Relaxed structures: Fm-3m SrF2(110) on I4mm BaSrTi2O6(110) [perovskite (100)]

4 cells of SrF2(110) on 3 of BaSrTi2O6(110), with [1-10] along [001]; the film is strained by +2.5% and −2.9% in the plane and +0.4% along its normal. The learned potential PET-MAD placed the film on the substrate, for up to three pairs of terminations. DFT then relaxed up to 6 Å on each side of the interface, with the rest of the substrate held and the rest of the film rigid, and the same atoms of each slab alone.

The interface (15 Ba, 72 F, 90 O, 51 Sr and 30 Ti atoms), relaxed in r2SCAN+rVV10:
258
Lattice="-5.6204 5.5914 0 -5.5338 -11.1829 0 0 0 50.4" pbc="T T F"
Ba -8.357 -8.367 7.068
O -5.585 -8.316 7.079
O -8.435 -5.558 7.079
O -2.843 -5.558 7.079
Ba -8.386 -2.775 7.068
Ba -2.795 -2.775 7.068
O -5.614 -2.724 7.079
O -2.872 0.034 7.079
O -5.643 2.867 7.079
Sr -5.533 -11.175 7.353
Sr -5.562 -5.583 7.353
Sr -5.591 0.008 7.353
Ti -5.547 -8.378 8.975
O -4.198 -6.952 9.019
O -7.009 -6.947 9.001
Ti -8.361 -5.585 8.976
Ti -2.769 -5.585 8.976
O -7.008 -4.158 8.987
O -9.808 -4.141 9.003
O -4.216 -4.141 9.003
Ti -5.576 -2.787 8.975
O -7.037 -1.356 9.001
O -4.227 -1.361 9.019
O -1.446 -1.356 9.001
Ti -2.798 0.006 8.976
O -7.037 1.434 8.987
O -1.445 1.434 8.987
O -4.245 1.451 9.003
Ti -5.605 2.805 8.975
O -4.256 4.23 9.019
Ba -5.554 -11.159 11.033
Sr -8.348 -8.376 11.029
O -5.612 -8.344 11.006
Ba -5.583 -5.568 11.033
O -8.402 -5.532 11.006
O -2.81 -5.532 11.006
Sr -8.376 -2.784 11.029
O -5.641 -2.753 11.006
Sr -2.785 -2.784 11.029
Ba -5.611 0.024 11.033
O -2.839 0.059 11.006
O -5.669 2.838 11.006
Ti -5.547 -8.388 12.962
O -7.013 -6.93 12.962
O -4.21 -6.937 12.967
Ti -8.357 -5.593 12.962
O -9.823 -4.134 12.962
O -7.02 -4.141 12.957
O -4.231 -4.134 12.962
Ti -5.576 -2.797 12.962
O -7.042 -1.339 12.962
O -4.239 -1.346 12.967
O -1.45 -1.339 12.962
Ti -8.386 -0.001 12.962
Ti -2.795 -0.001 12.962
O -7.049 1.45 12.957
O -4.26 1.457 12.962
O -1.458 1.45 12.957
Ti -5.605 2.795 12.962
O -4.268 4.246 12.967
O -5.597 -8.331 14.934
Sr -5.57 -5.584 14.934
O -8.415 -5.543 14.934
O -2.823 -5.543 14.934
Ba -8.397 -2.772 14.934
Ba -2.805 -2.772 14.934
O -5.626 -2.74 14.934
Sr -5.599 0.007 14.934
O -2.852 0.049 14.934
Sr -0.007 0.007 14.934
Ba -2.834 2.819 14.934
O -5.655 2.852 14.934
Ti -5.547 -8.388 16.906
O -7.013 -6.93 16.906
O -4.21 -6.937 16.901
Ti -8.357 -5.593 16.906
O -9.823 -4.134 16.906
O -7.02 -4.141 16.911
O -4.231 -4.134 16.906
Ti -5.576 -2.797 16.906
O -7.042 -1.339 16.906
O -4.239 -1.346 16.901
O -1.45 -1.339 16.906
Ti -8.386 -0.001 16.906
Ti -2.795 -0.001 16.906
O -7.049 1.45 16.911
O -4.26 1.457 16.906
O -1.458 1.45 16.911
Ti -5.605 2.795 16.906
O -4.268 4.246 16.901
O -5.605 -8.338 18.878
Ba -5.586 -5.568 18.878
O -8.408 -5.536 18.878
O -2.816 -5.536 18.878
Sr -8.38 -2.789 18.878
Sr -2.788 -2.789 18.878
O -5.633 -2.747 18.878
Ba -5.615 0.024 18.878
Ba -0.024 0.024 18.878
O -2.845 0.056 18.878
O -5.662 2.845 18.878
Sr -2.817 2.803 18.878
Ti -5.518 -8.375 20.831
O -4.24 -6.955 20.846
O -7.038 -6.94 20.846
Ti -8.325 -5.584 20.831
O -7.041 -4.169 20.837
O -9.847 -4.142 20.836
O -4.234 -4.125 20.825
Ti -5.524 -2.763 20.829
O -7.053 -1.337 20.813
O -4.236 -1.346 20.847
Ti -8.337 0.032 20.828
O -1.503 1.448 20.831
O -7.063 1.462 20.833
O -4.286 4.214 20.844
O -1.455 -1.325 20.873
Ti -2.752 0.022 20.856
O -4.285 1.449 20.892
Ti -5.564 2.817 20.858
O -5.642 -8.388 22.801
O -8.486 -5.579 22.804
Sr -5.531 -5.541 22.791
O -2.83 -5.535 22.759
Ba -8.378 -2.757 22.771
O -5.625 -2.735 22.759
Sr -11.137 -5.561 22.931
Ba -2.772 -2.741 22.853
Sr -5.557 0.048 22.892
O -2.838 0.048 22.909
Ba -2.834 2.816 22.895
O -5.651 2.856 22.906
O -4.26 -6.895 24.549
O -6.985 -4.182 24.543
Ti -5.416 -8.267 24.689
Ti -8.215 -5.48 24.688
O -9.851 -4.128 24.742
O -4.252 -4.119 24.736
Ti -5.554 -2.812 24.674
O -4.369 -1.377 24.736
O -7.074 -1.34 24.733
Ti -8.36 -0.02 24.674
O -7.116 1.355 24.741
O -7.041 -6.93 24.756
Ti -5.54 2.851 24.848
Ti -2.717 0.047 24.851
O -4.34 1.424 24.939
O -1.478 1.393 24.893
O -4.351 4.246 24.884
O -1.536 -1.386 24.957
F -5.322 -8.068 26.693
F -2.805 -5.526 26.722
F -8.144 -5.263 26.689
Sr -3.035 -2.983 26.728
F -5.617 -2.724 26.721
Sr -5.83 -0.169 26.698
F -3.318 -0.428 26.833
F -6.14 2.376 26.835
Sr -10.613 -4.979 27.042
Sr -7.778 -7.75 27.08
F -1.558 1.323 27.615
F -4.362 4.106 27.608
Sr -4.06 -6.804 28.759
F -6.544 -6.486 28.827
F -4.41 -4.339 28.78
Sr -6.875 -4.002 28.761
F -9.363 -3.701 28.816
F -7.227 -1.551 28.794
F -2.393 -2.32 28.971
F -5.203 0.474 28.961
Sr -2.728 0.15 29.223
Sr -5.537 2.945 29.222
F -0.354 -0.279 29.266
F -3.162 2.522 29.277
F -5.065 -7.815 30.924
F -3.103 -5.837 30.919
F -7.876 -5.018 30.925
F -5.91 -3.043 30.919
Sr -7.536 -7.488 31.034
Sr -10.347 -4.693 31.023
Sr -3.464 -3.394 30.983
Sr -6.275 -0.599 30.979
F -3.83 -0.951 31.093
F -1.643 1.243 31.149
F -6.639 1.843 31.092
F -4.454 4.04 31.149
Sr -4.09 -6.834 33.065
F -6.552 -6.5 33.065
F -4.438 -4.372 33.065
Sr -6.9 -4.039 33.065
F -9.362 -3.704 33.065
F -2.38 -2.306 33.065
F -7.248 -1.576 33.065
F -0.266 -0.178 33.065
Sr -2.728 0.155 33.065
F -5.19 0.49 33.065
F -3.076 2.618 33.065
Sr -5.538 2.951 33.065
F -5.119 -7.866 35.115
Sr -7.581 -7.533 35.115
F -3.061 -5.801 35.115
F -7.929 -5.071 35.115
Sr -10.391 -4.738 35.115
Sr -3.409 -3.34 35.115
F -5.871 -3.005 35.115
F -3.757 -0.877 35.115
Sr -6.219 -0.544 35.115
F -1.699 1.189 35.115
F -6.567 1.919 35.115
F -4.509 3.984 35.115
Sr -4.09 -6.834 37.166
F -6.552 -6.5 37.166
F -4.438 -4.372 37.166
Sr -6.9 -4.039 37.166
F -9.362 -3.704 37.166
F -2.38 -2.306 37.166
F -7.248 -1.576 37.166
F -0.266 -0.178 37.166
Sr -2.728 0.155 37.166
F -5.19 0.49 37.166
F -3.076 2.618 37.166
Sr -5.538 2.951 37.166
F -5.114 -7.864 39.228
Sr -7.582 -7.532 39.192
F -3.061 -5.801 39.23
F -7.924 -5.068 39.228
Sr -10.392 -4.736 39.192
Sr -3.41 -3.339 39.192
F -5.871 -3.005 39.23
F -3.752 -0.874 39.228
Sr -6.22 -0.543 39.192
F -1.699 1.188 39.23
F -6.562 1.921 39.228
F -4.51 3.984 39.23
F -6.547 -6.498 41.233
F -4.439 -4.377 41.235
F -9.358 -3.702 41.233
F -2.375 -2.304 41.233
F -7.25 -1.582 41.235
F -0.267 -0.184 41.235
F -5.186 0.491 41.233
F -3.077 2.612 41.235
Sr -4.089 -6.836 41.334
Sr -6.899 -4.04 41.334
Sr -2.728 0.153 41.334
Sr -5.538 2.949 41.334
Sr -7.579 -7.535 43.151
Sr -10.389 -4.739 43.151
Sr -3.407 -3.341 43.151
Sr -6.217 -0.545 43.151
F -5.189 -7.941 43.295
F -2.984 -5.727 43.303
F -7.999 -5.146 43.295
F -5.794 -2.932 43.303
F -3.827 -0.952 43.295
F -1.622 1.262 43.303
F -6.637 1.844 43.295
F -4.432 4.058 43.303

The strained slab of Fm-3m SrF2(110) alone (72 F and 36 Sr atoms), relaxed in r2SCAN+rVV10:
108
Lattice="-5.6204 5.5914 0 -5.5338 -11.1829 0 0 0 30.24" pbc="T T F"
F -5.182 -7.931 6.937
F -2.975 -5.716 6.933
F -7.991 -5.134 6.939
F -5.787 -2.921 6.933
F -3.818 -0.94 6.938
F -1.613 1.274 6.933
F -6.629 1.854 6.938
F -4.425 4.069 6.933
Sr -7.571 -7.522 7.087
Sr -10.38 -4.726 7.087
Sr -3.399 -3.328 7.088
Sr -6.208 -0.533 7.088
Sr -4.08 -6.823 8.894
Sr -6.891 -4.027 8.898
Sr -2.719 0.166 8.895
Sr -5.529 2.962 8.895
F -6.537 -6.484 9
F -4.431 -4.365 8.999
F -9.348 -3.688 8.999
F -2.365 -2.29 9
F -7.241 -1.569 8.999
F -0.259 -0.172 8.999
F -5.175 0.505 9
F -3.068 2.624 8.999
F -5.107 -7.854 11.011
Sr -7.572 -7.522 11.044
F -3.054 -5.79 11.009
F -7.917 -5.057 11.009
Sr -10.383 -4.726 11.044
Sr -3.4 -3.328 11.044
F -5.864 -2.994 11.01
F -3.745 -0.864 11.009
Sr -6.211 -0.532 11.044
F -1.692 1.199 11.01
F -6.556 1.932 11.01
F -4.501 3.994 11.009
Sr -4.082 -6.823 13.069
F -6.544 -6.488 13.07
F -4.43 -4.36 13.069
Sr -6.892 -4.027 13.069
F -9.354 -3.693 13.07
F -2.372 -2.295 13.07
F -7.24 -1.565 13.069
F -0.258 -0.167 13.069
Sr -2.72 0.166 13.069
F -5.182 0.501 13.07
F -3.068 2.629 13.069
Sr -5.53 2.962 13.069
F -5.111 -7.855 15.12
Sr -7.573 -7.522 15.12
F -3.053 -5.789 15.12
F -7.921 -5.059 15.12
Sr -10.383 -4.726 15.12
Sr -3.401 -3.328 15.12
F -5.863 -2.994 15.12
F -3.749 -0.866 15.12
Sr -6.211 -0.533 15.12
F -1.691 1.2 15.12
F -6.559 1.93 15.12
F -4.501 3.996 15.12
Sr -4.082 -6.823 17.171
F -6.544 -6.488 17.171
F -4.43 -4.36 17.17
Sr -6.892 -4.027 17.171
F -9.354 -3.693 17.171
F -2.372 -2.295 17.171
F -7.24 -1.565 17.17
F -0.258 -0.167 17.17
Sr -2.72 0.166 17.171
F -5.182 0.501 17.171
F -3.068 2.629 17.17
Sr -5.53 2.962 17.171
F -5.106 -7.852 19.233
Sr -7.574 -7.521 19.197
F -3.053 -5.79 19.234
F -7.916 -5.056 19.233
Sr -10.384 -4.725 19.197
Sr -3.401 -3.327 19.197
F -5.863 -2.994 19.234
F -3.744 -0.863 19.233
Sr -6.212 -0.531 19.197
F -1.691 1.2 19.234
F -6.555 1.933 19.233
F -4.502 3.995 19.234
F -6.539 -6.486 21.237
F -4.431 -4.366 21.24
F -9.35 -3.691 21.237
F -2.367 -2.293 21.237
F -7.242 -1.57 21.24
F -0.259 -0.172 21.24
F -5.178 0.503 21.237
F -3.07 2.623 21.24
Sr -4.081 -6.824 21.339
Sr -6.891 -4.029 21.339
Sr -2.72 0.165 21.339
Sr -5.53 2.961 21.339
Sr -7.571 -7.523 23.155
Sr -10.381 -4.727 23.155
Sr -3.399 -3.329 23.155
Sr -6.209 -0.534 23.155
F -5.181 -7.93 23.299
F -2.976 -5.716 23.308
F -7.991 -5.134 23.299
F -5.786 -2.92 23.308
F -3.819 -0.941 23.299
F -1.614 1.273 23.308
F -6.629 1.855 23.299
F -4.424 4.069 23.308

The interface (15 Ba, 72 F, 90 O, 51 Sr and 30 Ti atoms), relaxed in r2SCAN+rVV10:
258
Lattice="-5.6204 5.5914 0 -5.5338 -11.1829 0 0 0 50.4" pbc="T T F"
O -4.268 -6.975 6.924
O -7.096 -6.94 6.941
O -7.103 -4.157 6.929
O -9.872 -4.116 6.936
O -4.28 -4.116 6.936
O -4.297 -1.384 6.924
O -7.125 -1.349 6.941
O -1.533 -1.349 6.941
O -7.131 1.434 6.929
O -1.54 1.434 6.929
O -4.309 1.476 6.936
O -4.326 4.208 6.924
Ti -5.476 -8.357 7.039
Ti -8.294 -5.561 7.042
Ti -5.505 -2.766 7.039
Ti -8.323 0.031 7.042
Ti -2.732 0.031 7.042
Ti -5.534 2.826 7.039
Ba -5.541 -11.149 8.844
Sr -8.325 -8.353 8.762
Ba -5.57 -5.558 8.844
Sr -8.353 -2.762 8.762
Sr -2.762 -2.762 8.762
Ba -5.599 0.033 8.844
O -5.625 -8.346 8.899
O -8.423 -5.551 8.9
O -2.831 -5.551 8.9
O -5.654 -2.755 8.899
O -2.86 0.041 8.9
O -5.682 2.837 8.899
Ti -5.498 -8.368 10.892
O -4.243 -6.952 10.881
O -7.037 -6.928 10.872
Ti -8.307 -5.57 10.893
O -7.052 -4.157 10.866
O -9.86 -4.145 10.884
O -4.268 -4.145 10.884
Ti -5.527 -2.776 10.892
O -4.272 -1.36 10.881
O -7.066 -1.337 10.872
O -1.474 -1.337 10.872
Ti -8.336 0.022 10.893
Ti -2.744 0.021 10.893
O -7.08 1.434 10.866
O -4.297 1.446 10.884
O -1.489 1.434 10.866
Ti -5.556 2.815 10.892
O -4.301 4.231 10.881
O -5.597 -8.331 12.838
Sr -5.57 -5.584 12.838
O -8.415 -5.543 12.838
O -2.823 -5.543 12.838
Ba -8.397 -2.772 12.838
Ba -2.805 -2.772 12.838
O -5.626 -2.74 12.838
Sr -5.599 0.007 12.838
O -2.852 0.049 12.838
Sr -0.007 0.007 12.838
Ba -2.834 2.819 12.838
O -5.655 2.852 12.838
Ti -5.547 -8.388 14.81
O -7.013 -6.93 14.81
O -4.21 -6.937 14.805
Ti -8.357 -5.593 14.81
O -9.823 -4.134 14.81
O -7.02 -4.141 14.815
O -4.231 -4.134 14.81
Ti -5.576 -2.797 14.81
O -7.042 -1.339 14.81
O -4.239 -1.346 14.805
O -1.45 -1.339 14.81
Ti -8.386 -0.001 14.81
Ti -2.795 -0.001 14.81
O -7.049 1.45 14.815
O -4.26 1.457 14.81
O -1.458 1.45 14.815
Ti -5.605 2.795 14.81
O -4.268 4.246 14.805
O -5.605 -8.338 16.782
Ba -5.586 -5.568 16.782
O -8.408 -5.536 16.782
O -2.816 -5.536 16.782
Sr -8.38 -2.789 16.782
Sr -2.788 -2.789 16.782
O -5.633 -2.747 16.782
Ba -5.615 0.024 16.782
Ba -0.024 0.024 16.782
O -2.845 0.056 16.782
O -5.662 2.845 16.782
Sr -2.817 2.803 16.782
O -7.02 -4.141 18.748
O -7.049 1.45 18.748
O -1.458 1.45 18.748
Ti -5.547 -8.388 18.753
O -7.013 -6.93 18.753
O -4.21 -6.937 18.758
Ti -8.357 -5.593 18.753
O -9.823 -4.134 18.753
O -4.231 -4.134 18.753
Ti -5.576 -2.797 18.753
O -7.042 -1.339 18.753
O -4.239 -1.346 18.758
O -1.45 -1.339 18.753
Ti -8.386 -0.001 18.753
Ti -2.795 -0.001 18.753
O -4.26 1.457 18.753
Ti -5.605 2.795 18.753
O -4.268 4.246 18.758
O -5.597 -8.329 20.669
Sr -5.563 -5.57 20.677
O -8.421 -5.543 20.669
O -2.794 -5.513 20.744
Ba -8.38 -2.753 20.677
Ba -2.804 -2.772 20.74
O -5.588 -2.712 20.747
Sr -5.599 0.007 20.718
O -2.881 0.011 20.747
Sr -0.016 0.005 20.676
O -5.685 2.822 20.744
Ba -2.851 2.805 20.676
O -6.997 -6.94 22.6
O -4.202 -6.934 22.639
O -6.999 -4.155 22.628
O -9.813 -4.149 22.603
O -1.446 1.427 22.627
O -4.272 4.236 22.638
Ti -5.565 -8.366 22.653
Ti -8.372 -5.567 22.653
O -7.019 -1.323 22.717
O -4.276 1.436 22.717
O -4.219 -4.127 22.797
Ti -5.578 -2.788 22.778
O -1.458 -1.35 22.794
Ti -8.38 0.002 22.775
Ti -2.794 0.008 22.774
Ti -5.599 2.794 22.771
O -4.222 -1.364 22.879
O -7.06 1.46 22.869
Sr -8.304 -8.296 24.353
Sr -8.459 -2.832 24.356
O -5.605 -8.35 24.528
Ba -5.677 -5.648 24.525
Ba -11.095 -5.475 24.522
O -8.397 -5.542 24.528
Sr -2.782 -2.776 24.639
O -2.873 -5.7 24.726
O -5.803 -2.824 24.722
O -2.768 0.223 24.721
O -5.503 2.904 24.726
Ba -5.61 0.029 24.781
F -8.161 -8.124 26.871
F -8.618 -2.964 26.873
F -3.765 -3.707 26.993
F -1.855 -1.786 26.996
Sr -3.351 -6.127 27.16
F -5.787 -5.745 27.174
F -10.983 -5.346 27.171
Sr -6.188 -3.312 27.16
F -6.59 -0.931 27.19
Sr -2.264 0.633 27.158
F -4.647 1.022 27.188
Sr -5.054 3.401 27.159
Sr -6.975 -6.936 28.988
Sr -9.799 -4.153 28.987
F -6.669 -9.375 29.081
F -4.483 -7.304 29.083
F -9.417 -6.643 29.082
F -7.357 -4.446 29.082
Sr -2.81 -2.747 29.137
F -5.235 -2.4 29.191
F -3.169 -0.323 29.191
Sr -5.618 0.048 29.218
F -8.067 0.421 29.192
F -6.004 2.495 29.191
F -7.992 -7.958 31.146
F -5.971 -5.925 31.116
F -10.801 -5.161 31.116
F -8.78 -3.129 31.147
Sr -3.515 -6.266 31.176
F -3.853 -3.797 31.181
Sr -6.324 -3.473 31.176
F -1.765 -1.697 31.181
F -6.671 -1.01 31.197
Sr -2.102 0.771 31.176
F -4.566 1.107 31.197
Sr -4.915 3.569 31.175
F -6.633 -9.402 33.21
F -4.519 -7.274 33.21
Sr -6.981 -6.941 33.21
F -9.443 -6.607 33.21
F -7.329 -4.479 33.21
Sr -9.791 -4.146 33.21
Sr -2.809 -2.748 33.21
F -5.271 -2.413 33.21
F -3.157 -0.285 33.21
Sr -5.619 0.048 33.21
F -8.081 0.383 33.21
F -5.967 2.511 33.21
F -8.01 -7.974 35.261
Sr -3.49 -6.242 35.261
F -5.952 -5.908 35.261
F -10.82 -5.178 35.261
F -3.838 -3.78 35.261
Sr -6.3 -3.447 35.261
F -8.762 -3.112 35.261
F -1.78 -1.714 35.261
F -6.648 -0.984 35.261
Sr -2.128 0.747 35.261
F -4.59 1.081 35.261
Sr -4.938 3.543 35.261
F -6.633 -9.402 37.311
F -4.519 -7.274 37.311
Sr -6.981 -6.941 37.311
F -9.443 -6.607 37.311
F -7.329 -4.479 37.311
Sr -9.791 -4.146 37.311
Sr -2.809 -2.748 37.311
F -5.271 -2.413 37.311
F -3.157 -0.285 37.311
Sr -5.619 0.048 37.311
F -8.081 0.383 37.311
F -5.967 2.511 37.311
Sr -3.49 -6.241 39.337
Sr -6.301 -3.446 39.337
Sr -2.129 0.748 39.337
Sr -4.939 3.544 39.337
F -8.005 -7.971 39.373
F -5.952 -5.908 39.375
F -10.815 -5.175 39.373
F -3.833 -3.777 39.373
F -8.762 -3.113 39.375
F -1.78 -1.715 39.375
F -6.643 -0.981 39.373
F -4.59 1.081 39.375
F -6.628 -9.401 41.378
F -4.52 -7.28 41.38
F -9.438 -6.605 41.378
F -7.33 -4.485 41.38
F -5.266 -2.411 41.378
F -3.158 -0.291 41.38
F -8.077 0.384 41.378
F -5.969 2.505 41.38
Sr -6.98 -6.943 41.48
Sr -9.791 -4.147 41.48
Sr -2.808 -2.749 41.48
Sr -5.619 0.046 41.48
Sr -3.488 -6.244 43.296
Sr -6.298 -3.448 43.296
Sr -2.126 0.746 43.296
Sr -4.936 3.541 43.296
F -8.08 -8.048 43.44
F -5.875 -5.834 43.448
F -10.89 -5.253 43.44
F -3.908 -3.855 43.44
F -8.685 -3.039 43.448
F -1.703 -1.641 43.448
F -6.718 -1.059 43.44
F -4.513 1.155 43.448
